Relaxed crystal structures

Ba8Zr3Sb4O24 (I4/mmm), relaxed in r2SCAN:
{"group": "I4/mmm", "cell": {"a": 8.278, "c": 16.678}, "sites": [["Ba", "16m", 0.2332, 0.2332, 0.3819], ["Zr", "2a", 0, 0, 0], ["Zr", "4d", 0, 0.5, 0.25], ["Sb", "4c", 0, 0.5, 0], ["Sb", "4e", 0, 0, 0.2426], ["O", "4e", 0, 0, 0.1251], ["O", "4e", 0, 0, 0.3576], ["O", "8g", 0, 0.5, 0.1237], ["O", "8i", 0.2528, 0, 0], ["O", "8j", 0.2295, 0.5, 0], ["O", "16n", 0, 0.2458, 0.2438]]}
